Relaxed structures from a DFT study of CH3Cl adsorbed on Rh(211)

They can include metastable forms and reference structures, such as a clean host or a free molecule. Learned potentials proposed many of the starting structures, and made any amorphous part.

A slab (CClH3Rh72), relaxed in rev-vdW-DF2 with the first 36 atoms held:
77
Lattice="10.4379 0 0 -2.0876 10.227 0 0 0 25" pbc="T T F"
Rh 9.394 0.852 6
Rh 7.307 2.557 6
Rh 5.219 4.261 6
Rh 3.131 5.966 6
Rh 1.044 7.67 6
Rh -1.044 9.375 6
Rh 3.479 0 6.778
Rh 1.392 1.704 6.778
Rh -0.696 3.409 6.778
Rh 7.654 5.114 6.778
Rh 5.567 6.818 6.778
Rh 3.479 8.523 6.778
Rh 5.915 0.852 7.556
Rh 3.827 2.557 7.556
Rh 1.74 4.261 7.556
Rh -0.348 5.966 7.556
Rh 8.002 7.67 7.556
Rh 5.915 9.375 7.556
Rh 0 0 8.334
Rh 8.35 1.704 8.334
Rh 6.263 3.409 8.334
Rh 4.175 5.114 8.334
Rh 2.088 6.818 8.334
Rh 0 8.523 8.334
Rh 2.436 0.852 9.112
Rh 0.348 2.557 9.112
Rh 8.698 4.261 9.112
Rh 6.611 5.966 9.112
Rh 4.523 7.67 9.112
Rh 2.436 9.375 9.112
Rh 6.959 0 9.89
Rh 4.871 1.704 9.89
Rh 2.783 3.409 9.89
Rh 0.696 5.114 9.89
Rh -1.392 6.818 9.89
Rh 6.959 8.523 9.89
Rh 9.383 0.839 10.656
Rh 7.294 2.542 10.657
Rh 5.21 4.244 10.655
Rh 3.121 5.953 10.653
Rh 1.029 7.658 10.655
Rh -1.055 9.36 10.657
Rh 1.371 1.681 11.398
Rh 9.724 3.384 11.398
Rh 7.639 5.089 11.395
Rh 5.55 6.796 11.394
Rh 3.461 8.502 11.394
Rh 1.371 10.207 11.395
Rh 5.91 0.854 12.177
Rh 3.807 2.566 12.203
Rh 1.74 4.262 12.183
Rh -0.335 5.948 12.203
Rh 8.005 7.666 12.177
Rh 5.916 9.376 12.176
Rh 8.348 1.701 13.042
Rh 6.259 3.408 13.044
Rh 4.181 5.123 13.025
Rh 2.096 6.826 13.025
Rh 0 8.518 13.044
Rh 8.348 10.224 13.042
Rh 2.426 0.827 13.691
Rh 0.332 2.538 13.694
Rh 8.675 4.247 13.691
Rh 6.6 5.957 13.693
Rh 4.52 7.667 13.692
Rh 2.429 9.363 13.693
Rh 4.844 1.647 14.415
Rh 2.79 3.355 14.433
Rh 0.642 5.109 14.433
Rh 8.996 6.78 14.416
Rh 6.924 8.477 14.415
Rh 4.833 10.184 14.415
H 3.376 6.336 16.011
Cl 1.933 4.489 16.47
C 3.061 5.859 16.948
H 3.897 5.393 17.479
H 2.474 6.53 17.582

A slab (CClH3Rh72), relaxed in rev-vdW-DF2 with the first 36 atoms held:
77
Lattice="10.4379 0 0 -2.0876 10.227 0 0 0 25" pbc="T T F"
Rh 9.394 0.852 6
Rh 7.307 2.557 6
Rh 5.219 4.261 6
Rh 3.131 5.966 6
Rh 1.044 7.67 6
Rh -1.044 9.375 6
Rh 3.479 0 6.778
Rh 1.392 1.704 6.778
Rh -0.696 3.409 6.778
Rh 7.654 5.114 6.778
Rh 5.567 6.818 6.778
Rh 3.479 8.523 6.778
Rh 5.915 0.852 7.556
Rh 3.827 2.557 7.556
Rh 1.74 4.261 7.556
Rh -0.348 5.966 7.556
Rh 8.002 7.67 7.556
Rh 5.915 9.375 7.556
Rh 0 0 8.334
Rh 8.35 1.704 8.334
Rh 6.263 3.409 8.334
Rh 4.175 5.114 8.334
Rh 2.088 6.818 8.334
Rh 0 8.523 8.334
Rh 2.436 0.852 9.112
Rh 0.348 2.557 9.112
Rh 8.698 4.261 9.112
Rh 6.611 5.966 9.112
Rh 4.523 7.67 9.112
Rh 2.436 9.375 9.112
Rh 6.959 0 9.89
Rh 4.871 1.704 9.89
Rh 2.783 3.409 9.89
Rh 0.696 5.114 9.89
Rh -1.392 6.818 9.89
Rh 6.959 8.523 9.89
Rh 9.385 0.835 10.655
Rh 7.296 2.544 10.653
Rh 5.204 4.248 10.655
Rh 3.12 5.951 10.657
Rh 1.033 7.657 10.656
Rh -1.056 9.361 10.657
Rh 1.376 1.68 11.395
Rh 9.726 3.386 11.394
Rh 7.636 5.093 11.394
Rh 5.546 6.797 11.395
Rh 3.459 8.499 11.398
Rh 1.373 10.202 11.398
Rh 5.915 0.853 12.183
Rh 3.84 2.539 12.203
Rh 1.743 4.257 12.177
Rh -0.347 5.967 12.176
Rh 7.997 7.672 12.177
Rh 5.894 9.384 12.203
Rh 8.356 1.714 13.025
Rh 6.271 3.416 13.025
Rh 4.175 5.109 13.044
Rh 2.085 6.815 13.042
Rh -0.002 8.519 13.042
Rh 8.346 10.226 13.044
Rh 2.412 0.838 13.691
Rh 0.337 2.548 13.693
Rh 8.696 4.258 13.692
Rh 6.604 5.954 13.693
Rh 4.514 7.644 13.691
Rh 2.42 9.355 13.694
Rh 4.817 1.7 14.433
Rh 2.733 3.371 14.416
Rh 0.661 5.068 14.415
Rh 9.008 6.775 14.415
Rh 6.931 8.465 14.416
Rh 4.877 10.173 14.433
H 7.596 2.884 16.017
Cl 6.098 1.08 16.47
C 7.217 2.456 16.953
H 6.602 3.165 17.516
H 8.01 2.006 17.558

A slab (CClH3Rh72), relaxed in rev-vdW-DF2 with the first 36 atoms held:
77
Lattice="10.4379 0 0 -2.0876 10.227 0 0 0 25" pbc="T T F"
Rh 9.394 0.852 6
Rh 7.307 2.557 6
Rh 5.219 4.261 6
Rh 3.131 5.966 6
Rh 1.044 7.67 6
Rh -1.044 9.375 6
Rh 3.479 0 6.778
Rh 1.392 1.704 6.778
Rh -0.696 3.409 6.778
Rh 7.654 5.114 6.778
Rh 5.567 6.818 6.778
Rh 3.479 8.523 6.778
Rh 5.915 0.852 7.556
Rh 3.827 2.557 7.556
Rh 1.74 4.261 7.556
Rh -0.348 5.966 7.556
Rh 8.002 7.67 7.556
Rh 5.915 9.375 7.556
Rh 0 0 8.334
Rh 8.35 1.704 8.334
Rh 6.263 3.409 8.334
Rh 4.175 5.114 8.334
Rh 2.088 6.818 8.334
Rh 0 8.523 8.334
Rh 2.436 0.852 9.112
Rh 0.348 2.557 9.112
Rh 8.698 4.261 9.112
Rh 6.611 5.966 9.112
Rh 4.523 7.67 9.112
Rh 2.436 9.375 9.112
Rh 6.959 0 9.89
Rh 4.871 1.704 9.89
Rh 2.783 3.409 9.89
Rh 0.696 5.114 9.89
Rh -1.392 6.818 9.89
Rh 6.959 8.523 9.89
Rh 9.383 0.839 10.657
Rh 7.296 2.544 10.657
Rh 5.207 4.247 10.656
Rh 3.119 5.949 10.659
Rh 1.03 7.655 10.659
Rh -1.055 9.36 10.656
Rh 1.371 1.682 11.393
Rh 9.723 3.386 11.395
Rh 7.636 5.089 11.393
Rh 5.548 6.795 11.394
Rh 3.462 8.501 11.392
Rh 1.373 10.204 11.394
Rh 5.914 0.85 12.175
Rh 3.819 2.559 12.178
Rh 1.727 4.267 12.198
Rh -0.34 5.955 12.198
Rh 8.006 7.663 12.178
Rh 5.913 9.374 12.175
Rh 8.348 1.702 13.046
Rh 6.258 3.407 13.043
Rh 4.172 5.116 13.04
Rh 2.094 6.825 13.034
Rh 0.003 8.52 13.04
Rh 8.349 10.222 13.043
Rh 2.428 0.835 13.692
Rh 0.343 2.532 13.688
Rh 8.675 4.252 13.688
Rh 6.595 5.955 13.692
Rh 4.515 7.663 13.693
Rh 2.43 9.366 13.693
Rh 4.837 1.658 14.411
Rh 2.763 3.344 14.41
Rh 0.662 5.072 14.448
Rh 8.987 6.786 14.41
Rh 6.92 8.48 14.411
Rh 4.834 10.182 14.415
H -0.185 2.69 16.831
H 8.878 3.862 16.831
Cl 0.559 4.955 16.855
C -0.591 3.606 17.273
H -0.63 3.561 18.365

A slab (CClH3Rh72), relaxed in rev-vdW-DF2 with the first 36 atoms held:
77
Lattice="10.4379 0 0 -2.0876 10.227 0 0 0 25" pbc="T T F"
Rh 9.394 0.852 6
Rh 7.307 2.557 6
Rh 5.219 4.261 6
Rh 3.131 5.966 6
Rh 1.044 7.67 6
Rh -1.044 9.375 6
Rh 3.479 0 6.778
Rh 1.392 1.704 6.778
Rh -0.696 3.409 6.778
Rh 7.654 5.114 6.778
Rh 5.567 6.818 6.778
Rh 3.479 8.523 6.778
Rh 5.915 0.852 7.556
Rh 3.827 2.557 7.556
Rh 1.74 4.261 7.556
Rh -0.348 5.966 7.556
Rh 8.002 7.67 7.556
Rh 5.915 9.375 7.556
Rh 0 0 8.334
Rh 8.35 1.704 8.334
Rh 6.263 3.409 8.334
Rh 4.175 5.114 8.334
Rh 2.088 6.818 8.334
Rh 0 8.523 8.334
Rh 2.436 0.852 9.112
Rh 0.348 2.557 9.112
Rh 8.698 4.261 9.112
Rh 6.611 5.966 9.112
Rh 4.523 7.67 9.112
Rh 2.436 9.375 9.112
Rh 6.959 0 9.89
Rh 4.871 1.704 9.89
Rh 2.783 3.409 9.89
Rh 0.696 5.114 9.89
Rh -1.392 6.818 9.89
Rh 6.959 8.523 9.89
Rh 9.385 0.835 10.655
Rh 7.296 2.544 10.653
Rh 5.204 4.248 10.655
Rh 3.12 5.951 10.657
Rh 1.033 7.657 10.656
Rh -1.056 9.36 10.657
Rh 1.376 1.68 11.395
Rh 9.726 3.386 11.394
Rh 7.636 5.093 11.394
Rh 5.546 6.798 11.395
Rh 3.459 8.499 11.398
Rh 1.373 10.202 11.398
Rh 5.915 0.853 12.183
Rh 3.84 2.539 12.203
Rh 1.742 4.257 12.177
Rh -0.347 5.967 12.176
Rh 7.997 7.672 12.177
Rh 5.894 9.384 12.203
Rh 8.356 1.714 13.025
Rh 6.271 3.416 13.025
Rh 4.175 5.109 13.044
Rh 2.085 6.815 13.042
Rh -0.003 8.519 13.042
Rh 8.346 10.226 13.044
Rh 2.412 0.838 13.691
Rh 0.337 2.548 13.693
Rh 8.695 4.258 13.692
Rh 6.604 5.954 13.693
Rh 4.514 7.645 13.691
Rh 2.42 9.356 13.694
Rh 4.817 1.7 14.433
Rh 2.732 3.371 14.415
Rh 0.661 5.068 14.415
Rh 9.008 6.775 14.415
Rh 6.931 8.465 14.415
Rh 4.877 10.173 14.433
H 7.567 2.908 16.016
Cl 6.104 1.075 16.469
C 7.233 2.443 16.952
H 8.057 1.977 17.501
H 6.64 3.124 17.569

A slab (CClH3Rh72), relaxed in rev-vdW-DF2 with the first 36 atoms held:
77
Lattice="10.4379 0 0 -2.0876 10.227 0 0 0 25" pbc="T T F"
Rh 9.394 0.852 6
Rh 7.307 2.557 6
Rh 5.219 4.261 6
Rh 3.131 5.966 6
Rh 1.044 7.67 6
Rh -1.044 9.375 6
Rh 3.479 0 6.778
Rh 1.392 1.704 6.778
Rh -0.696 3.409 6.778
Rh 7.654 5.114 6.778
Rh 5.567 6.818 6.778
Rh 3.479 8.523 6.778
Rh 5.915 0.852 7.556
Rh 3.827 2.557 7.556
Rh 1.74 4.261 7.556
Rh -0.348 5.966 7.556
Rh 8.002 7.67 7.556
Rh 5.915 9.375 7.556
Rh 0 0 8.334
Rh 8.35 1.704 8.334
Rh 6.263 3.409 8.334
Rh 4.175 5.114 8.334
Rh 2.088 6.818 8.334
Rh 0 8.523 8.334
Rh 2.436 0.852 9.112
Rh 0.348 2.557 9.112
Rh 8.698 4.261 9.112
Rh 6.611 5.966 9.112
Rh 4.523 7.67 9.112
Rh 2.436 9.375 9.112
Rh 6.959 0 9.89
Rh 4.871 1.704 9.89
Rh 2.783 3.409 9.89
Rh 0.696 5.114 9.89
Rh -1.392 6.818 9.89
Rh 6.959 8.523 9.89
Rh 9.383 0.838 10.656
Rh 7.296 2.544 10.657
Rh 5.208 4.248 10.657
Rh 3.12 5.952 10.656
Rh 1.032 7.654 10.659
Rh -1.057 9.36 10.659
Rh 1.373 1.681 11.394
Rh 9.722 3.386 11.393
Rh 7.635 5.09 11.395
Rh 5.549 6.793 11.393
Rh 3.461 8.499 11.394
Rh 1.374 10.205 11.392
Rh 5.913 0.851 12.175
Rh 3.827 2.555 12.175
Rh 1.732 4.263 12.178
Rh -0.36 5.971 12.198
Rh 8.011 7.659 12.199
Rh 5.919 9.367 12.178
Rh 8.349 1.7 13.043
Rh 6.261 3.406 13.046
Rh 4.171 5.111 13.043
Rh 2.084 6.82 13.04
Rh 0.007 8.53 13.033
Rh -2.085 10.224 13.04
Rh 2.431 0.843 13.693
Rh 0.341 2.539 13.692
Rh 8.694 4.237 13.688
Rh 6.588 5.956 13.689
Rh 4.507 7.66 13.692
Rh 2.428 9.368 13.693
Rh 4.834 1.659 14.415
Rh 2.75 3.362 14.411
Rh 0.676 5.048 14.41
Rh 9.013 6.778 14.447
Rh 6.899 8.489 14.41
Rh 4.832 10.184 14.411
H 8.267 4.383 16.847
H 6.86 5.515 16.868
Cl 8.947 6.667 16.855
C 7.843 5.288 17.294
H 7.824 5.243 18.387
